Relaxed structures from a DFT study of N on O's site in amorphous In-Ga-Zn oxide (In:Ga:Zn = 2:1:1)

They can include metastable forms and reference structures, such as a clean host or a free molecule. Learned potentials proposed many of the starting structures, and made any amorphous part.

A periodic cell (Ga18In36NO98Zn18, charge +1), relaxed in r2SCAN:
171
Lattice="12.999 0 0 0 12.999 0 0 0 12.999" pbc="T T T"
O 7.683 7.19 0.096
Zn 0.775 1.138 0.177
O 1.388 2.947 0.234
In 10.254 4.571 0.215
In 6.576 0.473 0.298
O 9.736 9.458 0.328
O 8.01 11.876 0.307
O 0.627 10.295 0.504
O 11.029 12.421 0.613
In 3.437 2.551 0.667
In 0.545 4.726 0.816
In 2.26 11.701 0.869
In 10.483 1.351 1.039
In 6.485 3.667 1.009
O 8.38 4.759 0.957
O 4.526 4.372 1.104
In 0.002 8.191 1.149
O 5.301 1.691 1.386
O 11.672 3.278 1.415
Zn 5.432 10.803 1.439
O 12.235 6.207 1.528
Zn 3.682 8.022 1.64
Ga 8.069 6.418 1.723
O 0.671 12.882 1.734
O 8.454 1.059 1.801
In 12.19 11.287 1.915
O 1.864 7.79 2.038
O 7.599 9.239 2.133
O 3.839 11.819 2.131
Ga 8.379 12.136 2.124
O 9.646 6.966 2.445
In 9.714 9.122 2.421
O 11.842 9.248 2.495
O 6.567 12.022 2.527
O 1.697 4.873 2.724
O 4.782 9.223 2.665
O 2.899 1.992 2.793
O 9.823 11.319 2.873
Zn 4.58 0.766 3.006
O 7.15 3.815 3.046
O 6.685 6.615 3.004
O 10.98 1.231 3.1
Ga 11.776 2.882 3.235
Zn 1.349 0.781 3.257
Ga 6.39 8.472 3.258
In 11.308 6.16 3.415
Ga 1.791 6.608 3.45
In 8.023 2.029 3.631
Ga 2.101 3.408 3.738
Zn 3.702 10.662 3.705
O 0.412 2.499 4.042
O 10.856 4.23 3.977
O 12.489 11.4 4.061
O 0.155 6.781 4.24
O 6.081 1.372 4.285
Ga 6.89 5.174 4.27
O 3.27 6.971 4.496
O 9.869 8.856 4.536
In 10.674 12.653 4.46
O 8.505 0.028 4.624
In 6.49 12.228 4.668
O 4.415 12.254 4.661
Zn 11.633 9.708 4.787
O 1.823 0.116 4.941
O 2.462 9.842 4.863
O 6.455 8.864 5.047
O 9.014 2.601 5.362
O 2.803 3.787 5.352
O 5.56 4.552 5.366
O 8.282 5.745 5.352
N 6.997 10.186 5.409
Zn 3.832 5.421 5.518
In 1.081 11.257 5.508
Zn 5.491 2.635 5.636
Zn 8.874 10.187 5.563
O 10.971 6.301 5.704
Zn 9.369 7.429 5.688
Zn 12.912 1.935 5.92
Ga 3.386 0.057 5.954
In 10.048 4.312 5.974
Ga 12.671 7 6.008
O 10.439 11.122 5.951
O 11.562 0.574 6.144
In 3.511 8.444 6.063
O 12.64 8.814 6.17
In 8.351 0.99 6.519
O 4.203 1.508 6.757
O 6.605 12.509 6.91
Zn 2.641 2.793 7.011
O 11.753 3.356 6.996
Ga 6.333 10.616 7.142
O 6.845 2.247 7.187
O 0.708 6.1 7.185
Zn 7.721 6.196 7.245
O 3.777 6.542 7.203
O 4.771 9.692 7.228
O 2.674 11.899 7.198
O 1.166 1.672 7.296
O 0.03 11.383 7.312
O 8.521 7.916 7.391
Ga 11.244 12.07 7.4
O 8.879 4.497 7.786
O 2.254 8.848 7.826
Zn 0.382 9.501 7.801
O 9.675 0.308 7.903
Zn 11.152 1.802 8.092
O 6.396 5.33 8.225
In 5.576 0.876 8.433
Ga 7.151 3.638 8.353
In 12.921 4.58 8.36
O 2.585 4.124 8.468
In 1.261 12.977 8.488
In 4.471 4.918 8.558
In 2.168 6.885 8.583
O 7.303 10.446 8.699
In 3.444 10.471 8.663
O 10.36 10.804 8.69
O 12.139 0.219 8.967
O 5.362 2.965 9.187
O 11.172 5.421 9.177
In 8.462 8.722 9.302
In 8.699 12.015 9.253
O 4.782 12.066 9.314
Ga 9.621 4.454 9.533
O 12.96 9.126 9.603
O 2.696 1.062 9.706
O 10.401 2.693 9.718
O 7.316 0.501 9.767
O 0.386 3.214 9.841
O 0.753 6.221 9.947
Ga 11.306 9.778 9.866
O 1.894 11.416 9.914
O 7.927 3.596 10.031
Zn 5.344 7.549 9.961
O 3.927 6.28 10.098
O 4.784 9.41 10.2
In 2.371 2.994 10.273
O 7.187 7.41 10.325
O 10.282 8.321 10.262
In 6.161 11.073 10.717
Ga 11.681 12.833 10.696
In 11.51 6.66 10.792
In 8.646 1.817 10.896
O 9.812 12.923 10.928
Zn 5.861 3.245 11.047
O 8.211 10.337 11.03
O 2.358 8.462 11.126
In 3.438 12.664 11.055
In 11.902 2.945 11.203
O 9.426 5.527 11.244
O 11.812 11.03 11.206
In 0.957 10.044 11.309
Ga 1.399 6.955 11.506
O 3.863 3.392 11.63
Ga 7.665 6.096 11.587
O 12.496 1.043 11.776
O 6.202 5.022 11.912
Ga 4.011 9.136 11.922
O 5.376 12.619 11.886
O 11.997 4.863 12.097
O 12.805 7.806 12.091
O 3.071 10.742 12.213
O 7.051 2.285 12.338
In 9.822 11.264 12.348
O 10.03 2.567 12.402
In 4.133 5.528 12.365
O 2.027 5.735 12.663
O 5.723 9.969 12.7
O 2.646 0.548 12.82
O 4.348 7.59 12.923
In 7.669 9.24 12.936

A periodic cell (Ga18In36NO98Zn18, charge +1), relaxed in HSE06:
171
Lattice="12.999 0 0 0 12.999 0 0 0 12.999" pbc="T T T"
O 7.683 7.2 0.084
Zn 0.778 1.137 0.172
In 10.2 4.487 0.206
In 6.558 0.487 0.279
O 1.371 2.945 0.343
O 9.698 9.491 0.319
O 8.008 11.941 0.312
O 0.654 10.3 0.47
O 11.018 12.412 0.642
In 3.428 2.559 0.668
In 0.556 4.751 0.815
O 8.35 4.776 0.945
In 2.276 11.712 0.851
In 6.477 3.664 1.02
In 10.47 1.333 1.067
O 4.531 4.368 1.07
In 0.023 8.191 1.125
O 5.295 1.69 1.373
O 11.599 3.257 1.427
Zn 5.431 10.796 1.457
O 12.293 6.219 1.556
Zn 3.687 8.01 1.636
Ga 8.084 6.442 1.712
O 0.693 12.863 1.732
O 8.468 1.074 1.845
In 12.22 11.284 1.902
O 1.867 7.799 2.039
O 7.613 9.213 2.126
O 3.826 11.798 2.13
Ga 8.368 12.155 2.133
O 9.67 6.97 2.426
In 9.728 9.132 2.406
O 11.839 9.268 2.408
O 6.566 12.017 2.542
O 1.705 4.891 2.736
O 4.788 9.208 2.667
O 2.911 2.002 2.799
O 9.784 11.315 2.899
Zn 4.589 0.77 3.006
O 7.16 3.808 3.038
O 6.709 6.619 3.004
O 11.018 1.204 3.11
Ga 11.773 2.869 3.238
Zn 1.358 0.797 3.251
Ga 6.399 8.472 3.254
In 11.316 6.15 3.402
Ga 1.772 6.625 3.456
In 8.012 2.03 3.652
Ga 2.102 3.417 3.731
Zn 3.71 10.657 3.714
O 0.415 2.505 4.039
O 10.891 4.231 3.993
O 12.482 11.37 4.058
O 0.137 6.803 4.242
O 6.085 1.371 4.288
Ga 6.901 5.17 4.258
O 3.238 6.986 4.521
O 9.879 8.853 4.523
In 10.678 12.645 4.458
O 8.505 0.03 4.647
In 6.495 12.232 4.677
O 4.428 12.254 4.659
O 1.845 0.096 4.923
Zn 11.616 9.721 4.856
O 2.467 9.857 4.889
O 6.454 8.903 5.03
O 2.815 3.785 5.338
O 5.564 4.552 5.337
O 8.29 5.732 5.343
O 9.023 2.598 5.359
N 6.992 10.194 5.402
Zn 3.838 5.424 5.506
Zn 8.874 10.207 5.504
In 1.079 11.269 5.494
Zn 5.494 2.635 5.64
O 10.966 6.286 5.704
Zn 9.38 7.429 5.692
Zn 12.902 1.949 5.933
Ga 3.395 0.047 5.951
In 10.053 4.305 5.97
Ga 12.658 6.986 6.01
O 10.435 11.132 5.954
O 11.561 0.569 6.14
In 3.499 8.449 6.076
O 12.619 8.79 6.211
In 8.368 0.991 6.522
O 4.215 1.493 6.757
O 6.614 12.501 6.914
Zn 2.648 2.786 6.99
O 11.747 3.365 7.025
Ga 6.342 10.611 7.139
O 6.862 2.235 7.186
O 0.695 6.067 7.17
Zn 7.735 6.168 7.235
O 3.792 6.538 7.202
O 4.774 9.693 7.227
O 2.68 11.901 7.199
O 1.181 1.655 7.282
O 0.038 11.382 7.292
O 8.527 7.889 7.397
Ga 11.251 12.074 7.399
O 8.892 4.477 7.786
O 2.268 8.836 7.841
Zn 0.397 9.503 7.815
O 9.678 0.308 7.905
Zn 11.156 1.797 8.107
O 6.404 5.295 8.202
In 5.604 0.863 8.421
Ga 7.158 3.616 8.36
In 12.879 4.616 8.394
O 2.64 4.108 8.452
In 2.175 6.852 8.534
In 1.267 12.971 8.474
In 4.495 4.924 8.577
O 7.327 10.436 8.684
In 3.456 10.482 8.652
O 10.374 10.82 8.7
O 12.153 0.212 8.97
O 5.381 2.945 9.192
O 11.154 5.443 9.227
In 8.457 8.713 9.286
In 8.705 12.008 9.252
O 4.795 12.071 9.313
Ga 9.619 4.439 9.531
O 12.962 9.173 9.624
O 2.661 1.05 9.721
O 10.418 2.696 9.736
O 7.335 0.498 9.757
O 0.399 3.265 9.864
O 0.785 6.226 9.899
Ga 11.301 9.789 9.887
O 1.915 11.416 9.898
O 7.946 3.577 10.027
Zn 5.34 7.57 9.962
O 3.939 6.286 10.09
In 2.385 2.991 10.225
O 4.772 9.421 10.21
O 7.188 7.413 10.309
O 10.262 8.339 10.26
In 6.151 11.072 10.725
Ga 11.676 12.834 10.694
In 8.642 1.804 10.896
In 11.404 6.65 10.868
O 9.811 12.921 10.923
O 8.18 10.364 11.038
In 3.444 12.673 11.047
Zn 5.844 3.244 11.056
In 11.912 2.939 11.206
O 2.326 8.477 11.193
O 11.794 11.043 11.222
O 9.403 5.522 11.255
In 0.974 10.078 11.293
Ga 1.366 6.953 11.47
O 3.828 3.391 11.623
Ga 7.643 6.106 11.583
O 12.497 1.045 11.77
O 6.18 5.036 11.878
Ga 3.997 9.143 11.927
O 5.378 12.63 11.867
O 11.949 4.832 12.131
O 12.759 7.741 12.09
O 3.09 10.77 12.198
O 7.048 2.294 12.345
In 4.118 5.532 12.347
O 10.017 2.513 12.402
In 9.801 11.291 12.358
O 2.013 5.735 12.628
O 5.725 9.976 12.707
O 2.648 0.558 12.809
O 4.343 7.591 12.911
In 7.657 9.242 12.933

A periodic cell (Ga18In36NO98Zn18, net moment 1 μB), relaxed in r2SCAN:
171
Lattice="12.999 0 0 0 12.999 0 0 0 12.999" pbc="T T T"
O 7.597 7.268 0.021
O 4.298 7.581 0.015
O 5.543 9.985 0.022
Zn 0.84 1.098 0.092
In 7.485 9.326 0.076
In 6.565 0.423 0.265
In 10.248 4.614 0.263
O 9.576 9.462 0.367
O 7.882 11.74 0.404
O 0.671 10.251 0.501
In 3.47 2.513 0.635
In 0.546 4.686 0.769
O 8.33 4.851 0.825
O 10.799 12.232 0.827
In 10.562 1.276 0.936
In 6.503 3.658 0.916
In 2.334 11.693 0.91
O 4.527 4.33 1.102
In 0.042 8.16 1.103
O 5.328 1.642 1.377
O 11.744 3.315 1.404
O 12.279 6.201 1.517
Ga 8 6.505 1.636
O 8.491 0.981 1.713
O 0.655 12.85 1.655
Zn 3.738 8.05 1.774
Zn 5.474 10.753 1.782
In 12.255 11.188 1.869
O 1.877 7.744 2.008
Ga 8.346 12.118 2.191
O 9.646 6.89 2.347
O 3.831 11.83 2.264
O 7.532 8.979 2.377
In 9.681 9.048 2.421
O 11.796 9.177 2.398
O 2.882 1.942 2.72
O 1.633 4.782 2.697
O 6.585 12.027 2.767
O 7.252 3.738 2.905
O 6.611 6.457 2.887
O 4.782 9.178 2.934
Zn 4.66 0.722 3.044
O 10.994 1.273 3.024
O 9.59 11.169 3.142
Zn 1.333 0.708 3.223
Ga 11.827 2.904 3.222
In 11.317 6.25 3.393
Ga 1.75 6.536 3.389
In 8.106 1.988 3.531
Ga 6.276 8.222 3.528
Ga 2.111 3.329 3.708
Zn 3.746 10.815 3.931
O 0.446 2.405 4.032
O 12.486 11.302 4.017
O 11.12 4.322 4.067
Ga 6.983 5.074 4.114
O 0.15 6.818 4.237
O 6.16 1.454 4.282
O 3.255 6.812 4.378
In 10.785 12.702 4.408
O 8.641 0.185 4.622
O 9.882 8.781 4.573
O 1.919 12.744 4.7
O 4.486 12.405 4.817
Zn 11.555 9.736 4.91
O 2.65 9.705 4.978
Zn 8.913 10.443 5.042
In 6.549 12.427 4.966
O 9.124 2.816 5.174
O 2.858 3.641 5.32
O 5.649 4.59 5.282
O 8.257 5.791 5.28
O 5.939 7.916 5.342
Zn 3.842 5.293 5.389
N 7.103 10.454 5.519
In 1.117 11.02 5.502
Zn 5.542 2.678 5.637
O 10.958 6.436 5.8
Zn 9.27 7.457 5.842
O 10.453 11.201 5.925
Ga 3.213 0.156 6.005
Zn 0.029 1.967 5.976
In 10.155 4.43 5.99
Ga 12.709 7.069 6.008
In 3.761 8.213 5.981
O 11.704 0.588 6.072
O 12.782 8.903 6.154
In 8.586 1.319 6.462
Zn 6.795 6.454 6.523
O 4.305 1.512 6.763
O 1.577 1.304 6.923
O 11.955 3.354 7.047
Ga 6.721 9.375 6.986
O 6.937 2.438 7.116
Zn 2.756 2.796 7.108
O 3.76 6.328 7.108
O 7.138 12.789 7.052
O 0.736 6.152 7.173
O 2.752 11.767 7.157
O 8.041 8.026 7.316
O 0.074 11.393 7.313
Ga 11.322 12.168 7.349
O 5.041 8.97 7.667
O 9.069 4.367 7.777
O 2.381 8.835 7.801
O 9.844 0.534 7.883
Zn 0.539 9.517 7.853
O 6.386 5.418 8.05
Zn 11.287 1.926 8.236
Ga 7.296 3.837 8.233
In 5.733 0.943 8.344
In 12.998 4.676 8.447
O 2.558 4.058 8.545
In 2.259 6.885 8.542
In 1.328 12.867 8.48
In 4.499 4.868 8.613
O 7.33 10.333 8.587
In 3.642 10.428 8.581
O 10.394 11 8.655
In 8.534 12.077 8.652
O 12.255 0.296 9.027
O 5.387 2.978 9.146
O 11.203 5.476 9.189
O 4.801 12.153 9.204
In 8.371 8.693 9.457
Ga 9.656 4.486 9.557
Zn 5.273 7.789 9.552
O 12.944 9.182 9.602
O 7.335 0.39 9.79
O 2.519 1.047 9.814
O 10.427 2.731 9.816
O 0.325 3.157 9.845
Ga 11.297 9.892 9.792
O 1.995 11.325 9.846
O 0.819 6.222 9.901
O 7.926 3.621 9.983
O 3.959 6.385 9.976
O 10.292 8.396 10.13
O 7.044 7.345 10.233
O 4.832 9.559 10.333
In 2.29 2.99 10.426
In 6.257 11.222 10.536
Ga 11.6 12.85 10.688
In 11.449 6.715 10.808
In 8.657 1.798 10.859
Zn 5.893 3.24 10.984
In 3.453 12.617 11.009
O 9.769 12.935 10.986
O 8.059 10.222 11.108
O 9.4 5.626 11.194
O 2.398 8.46 11.165
O 11.775 11.053 11.217
In 11.91 2.948 11.302
In 1.01 10.046 11.289
Ga 7.599 6.136 11.544
Ga 1.424 6.955 11.471
O 3.907 3.409 11.613
O 5.381 12.593 11.825
O 6.19 4.998 11.911
O 12.275 0.999 11.992
O 12.807 7.789 12.042
Ga 4.059 9.172 12.02
O 11.961 4.898 12.098
O 3.016 10.767 12.211
O 7.044 2.236 12.281
In 9.695 11.234 12.3
In 4.153 5.557 12.394
O 9.99 2.621 12.454
O 2.025 5.692 12.603
O 2.706 0.536 12.823
O 1.395 2.942 12.959

A periodic cell (Ga18In36NO98Zn18, net moment 1 μB), relaxed in HSE06:
171
Lattice="12.999 0 0 0 12.999 0 0 0 12.999" pbc="T T T"
O 7.615 7.276 0.013
O 4.299 7.566 0.009
O 5.548 9.969 0.032
Zn 0.831 1.091 0.111
In 7.48 9.325 0.067
In 6.538 0.433 0.228
O 1.374 2.927 0.186
In 10.184 4.515 0.248
O 9.538 9.509 0.374
O 7.876 11.805 0.404
O 0.681 10.261 0.461
In 3.449 2.509 0.647
In 0.543 4.71 0.787
O 8.302 4.857 0.827
O 10.828 12.258 0.811
In 6.495 3.648 0.931
In 2.344 11.697 0.885
In 10.533 1.278 0.988
O 4.533 4.311 1.085
In 0.063 8.175 1.072
O 5.319 1.628 1.361
O 11.639 3.311 1.436
O 12.341 6.228 1.542
Ga 8.014 6.525 1.634
O 0.683 12.822 1.669
O 8.503 1.001 1.764
Zn 3.736 8.037 1.77
Zn 5.469 10.742 1.791
In 12.268 11.197 1.855
O 1.872 7.771 2.017
Ga 8.324 12.139 2.201
O 9.665 6.897 2.342
O 11.789 9.204 2.305
O 3.816 11.805 2.253
O 7.548 8.95 2.376
In 9.694 9.057 2.411
O 2.903 1.94 2.743
O 1.633 4.809 2.718
O 6.578 12.013 2.787
O 7.257 3.728 2.906
O 6.625 6.452 2.881
O 4.789 9.162 2.931
Zn 4.668 0.716 3.042
O 11.034 1.244 3.05
O 9.579 11.182 3.127
Zn 1.352 0.716 3.227
Ga 11.817 2.896 3.241
In 11.328 6.228 3.367
Ga 1.722 6.564 3.397
Ga 6.28 8.211 3.521
In 8.097 1.99 3.562
Ga 2.11 3.34 3.692
Zn 3.74 10.811 3.927
O 0.45 2.416 4.029
O 12.474 11.275 4.021
O 11.133 4.324 4.086
Ga 6.988 5.072 4.106
O 0.119 6.84 4.241
O 6.165 1.447 4.291
O 3.227 6.837 4.386
In 10.789 12.693 4.423
O 8.643 0.184 4.639
O 9.889 8.788 4.561
O 1.922 12.744 4.711
O 4.491 12.398 4.81
O 2.648 9.722 5.002
Zn 11.539 9.745 4.984
Zn 8.916 10.46 4.996
In 6.543 12.43 4.979
O 9.133 2.807 5.19
O 2.881 3.65 5.288
O 5.653 4.589 5.264
O 8.254 5.789 5.273
O 5.941 7.928 5.334
Zn 3.85 5.309 5.359
N 7.11 10.47 5.53
In 1.109 11.031 5.489
Zn 5.547 2.679 5.639
O 10.945 6.419 5.83
Zn 9.275 7.457 5.828
O 10.442 11.212 5.937
Ga 3.226 0.138 6.006
Zn 0.028 1.967 5.982
In 10.161 4.425 5.993
Ga 12.689 7.051 6.017
In 3.767 8.225 5.975
O 11.705 0.582 6.08
O 12.758 8.875 6.196
In 8.579 1.311 6.466
Zn 6.803 6.465 6.515
O 4.319 1.492 6.757
O 1.575 1.304 6.929
Zn 2.767 2.79 7.044
Ga 6.726 9.379 6.986
O 6.943 2.44 7.124
O 11.958 3.359 7.072
O 3.794 6.338 7.084
O 7.135 12.799 7.057
O 0.729 6.118 7.156
O 2.757 11.768 7.165
O 8.04 8.036 7.312
O 0.083 11.384 7.296
Ga 11.33 12.167 7.358
O 5.04 8.999 7.648
O 9.098 4.363 7.784
O 2.394 8.822 7.815
O 9.834 0.54 7.88
Zn 0.554 9.508 7.866
O 6.414 5.401 8.034
Zn 11.28 1.917 8.234
Ga 7.331 3.835 8.223
In 5.741 0.944 8.346
O 2.626 4.053 8.483
In 12.968 4.704 8.472
In 2.281 6.853 8.488
In 1.33 12.856 8.465
In 4.538 4.877 8.595
O 7.346 10.337 8.583
In 3.646 10.431 8.571
In 8.536 12.082 8.647
O 10.392 11.008 8.661
O 12.259 0.28 9.017
O 5.368 2.965 9.161
O 4.813 12.147 9.195
O 11.201 5.489 9.253
In 8.366 8.707 9.455
Ga 9.665 4.471 9.566
Zn 5.269 7.795 9.556
O 12.945 9.233 9.624
O 7.344 0.389 9.783
O 2.527 1.021 9.79
O 10.453 2.736 9.829
Ga 11.287 9.903 9.812
O 2.009 11.327 9.838
O 0.381 3.222 9.882
O 0.876 6.216 9.851
O 3.967 6.385 9.934
O 7.944 3.594 9.97
O 10.275 8.406 10.132
O 7.05 7.358 10.223
In 2.37 2.979 10.298
O 4.823 9.557 10.334
In 6.248 11.215 10.52
Ga 11.598 12.852 10.685
In 8.658 1.785 10.854
In 11.344 6.708 10.886
Zn 5.88 3.246 10.991
In 3.453 12.613 10.999
O 9.769 12.943 10.979
O 8.037 10.238 11.114
O 9.367 5.614 11.2
O 2.376 8.458 11.226
O 11.737 11.064 11.229
In 11.938 2.943 11.296
In 1.036 10.062 11.277
Ga 1.399 6.94 11.437
Ga 7.569 6.148 11.543
O 3.86 3.403 11.62
O 5.377 12.586 11.799
O 12.327 1.009 11.937
O 6.16 5.012 11.888
O 12.771 7.725 12.035
Ga 4.056 9.166 12.022
O 11.91 4.862 12.139
O 3.035 10.775 12.2
O 7.043 2.246 12.286
In 9.68 11.269 12.312
O 9.984 2.556 12.446
In 4.128 5.545 12.405
O 2.007 5.688 12.585
O 2.698 0.535 12.801

A periodic cell (Ga18In36NO98Zn18, charge -1), relaxed in r2SCAN:
171
Lattice="12.999 0 0 0 12.999 0 0 0 12.999" pbc="T T T"
O 5.553 9.992 0.047
O 1.374 2.987 0.051
O 4.314 7.586 0.054
Zn 0.844 1.14 0.154
O 9.628 9.425 0.223
In 6.589 0.41 0.264
O 7.913 11.703 0.361
In 10.151 4.764 0.537
O 0.73 10.315 0.504
In 3.449 2.574 0.636
O 8.147 4.964 0.822
In 10.55 1.306 0.927
In 6.474 3.697 0.889
In 0.537 4.737 0.853
O 10.785 12.24 0.852
In 2.411 11.744 0.969
O 4.508 4.379 1.075
In 0.204 8.211 1.117
O 5.328 1.665 1.327
O 11.725 3.432 1.475
O 8.476 0.944 1.701
O 12.49 6.32 1.708
Ga 7.877 6.702 1.65
O 0.722 12.881 1.721
Zn 5.478 10.743 1.791
In 12.309 11.244 1.846
Zn 3.907 7.971 1.88
O 9.766 6.687 2.008
O 2.002 7.81 2.097
Ga 8.416 12.068 2.14
In 9.809 8.963 2.246
O 7.695 8.749 2.251
O 11.884 9.232 2.354
O 3.874 11.874 2.404
O 2.894 1.97 2.729
O 6.648 11.977 2.704
O 1.655 4.794 2.769
Zn 4.641 0.76 2.943
O 7.151 3.676 2.92
O 11.06 1.257 2.986
O 6.643 6.566 3.038
O 4.917 9.184 3.001
O 9.641 11.065 3.074
Zn 1.368 0.733 3.316
Ga 11.812 2.928 3.263
Ga 1.705 6.567 3.435
In 7.936 1.896 3.52
In 11.287 6.349 3.469
Ga 2.125 3.338 3.764
Ga 6.499 8.488 3.826
Zn 3.819 10.619 3.976
O 12.58 11.31 4.008
O 0.442 2.418 4.082
O 11.101 4.365 4.087
Ga 6.965 5.076 4.097
O 6.006 1.226 4.299
O 0.129 6.877 4.328
In 10.769 12.634 4.322
O 10.116 8.478 4.372
O 8.629 0.111 4.54
O 3.202 6.776 4.453
Zn 11.7 9.64 4.782
O 2.146 12.805 4.75
Zn 9.016 10.205 4.946
In 6.685 12.09 4.917
O 2.54 9.652 5
O 9.092 2.737 5.095
N 7.157 9.952 5.077
O 5.665 4.505 5.283
O 8.284 5.718 5.278
O 4.695 11.774 5.257
O 2.949 3.578 5.351
Zn 3.889 5.278 5.418
O 5.815 7.698 5.475
In 1.165 11.131 5.528
Zn 5.492 2.596 5.594
O 10.472 11.075 5.816
O 10.944 6.349 5.94
Zn 9.309 7.405 5.85
O 11.671 0.502 5.975
Zn 12.903 1.978 6.017
In 10.073 4.376 5.981
In 3.717 8.171 6.029
Ga 3.497 12.913 6.03
Ga 12.668 7.023 6.107
O 12.657 8.845 6.268
In 8.595 1.25 6.405
Zn 6.795 6.347 6.547
O 4.288 1.409 6.772
Ga 6.713 9.268 6.798
O 7.185 12.704 6.969
O 1.337 1.427 7.114
O 6.929 2.359 7.068
Zn 2.712 2.708 7.104
O 11.832 3.323 7.104
O 0.726 6.055 7.201
O 3.738 6.274 7.164
O 2.676 11.765 7.228
O 8.074 7.951 7.268
O 0.049 11.407 7.313
Ga 11.283 12.098 7.251
O 5.037 9.004 7.656
O 9.864 0.485 7.839
O 9.024 4.291 7.789
O 2.365 8.796 7.844
Zn 0.536 9.52 7.848
O 6.369 5.339 8.076
Ga 7.251 3.742 8.232
In 5.778 0.886 8.307
Zn 11.254 1.899 8.34
O 7.336 10.269 8.429
In 12.912 4.649 8.494
In 1.289 12.897 8.522
O 2.555 3.999 8.567
In 2.23 6.825 8.556
In 3.633 10.411 8.594
O 10.397 10.979 8.603
In 8.521 12.005 8.562
In 4.477 4.831 8.657
O 12.255 0.34 9.123
O 5.393 2.911 9.119
O 4.797 12.153 9.182
O 11.161 5.473 9.268
In 8.367 8.674 9.362
Zn 5.238 7.819 9.5
Ga 9.589 4.494 9.57
O 12.966 9.254 9.627
O 7.369 0.32 9.748
Ga 11.307 9.928 9.79
O 2.485 1.044 9.879
O 10.395 2.746 9.894
O 0.789 6.228 9.919
O 2.014 11.343 9.883
O 0.25 3.236 9.995
O 7.882 3.57 9.985
O 3.945 6.386 10.002
O 10.282 8.436 10.107
O 7.003 7.379 10.165
In 2.233 2.991 10.438
O 4.813 9.573 10.355
In 6.261 11.24 10.482
Ga 11.614 12.943 10.776
In 8.641 1.811 10.897
In 11.321 6.74 10.899
Zn 5.857 3.218 10.968
O 8.063 10.261 11.014
In 3.463 12.629 11.033
O 9.788 0.024 11.092
O 9.297 5.678 11.127
O 11.757 11.112 11.222
O 2.384 8.477 11.251
In 1.03 10.084 11.31
In 11.801 3.091 11.44
Ga 7.52 6.163 11.499
Ga 1.36 6.981 11.479
O 3.868 3.416 11.6
O 6.118 5.007 11.814
O 5.404 12.596 11.812
O 12.224 1.104 12.121
O 12.768 7.836 12.072
Ga 4.064 9.177 12.061
O 7.02 2.226 12.271
O 11.819 5.038 12.26
In 4.113 5.597 12.345
O 3.062 10.802 12.266
In 9.725 11.247 12.262
O 9.922 2.747 12.568
O 1.985 5.732 12.626
O 2.713 0.569 12.857
O 7.499 7.312 12.941
In 7.507 9.357 12.987
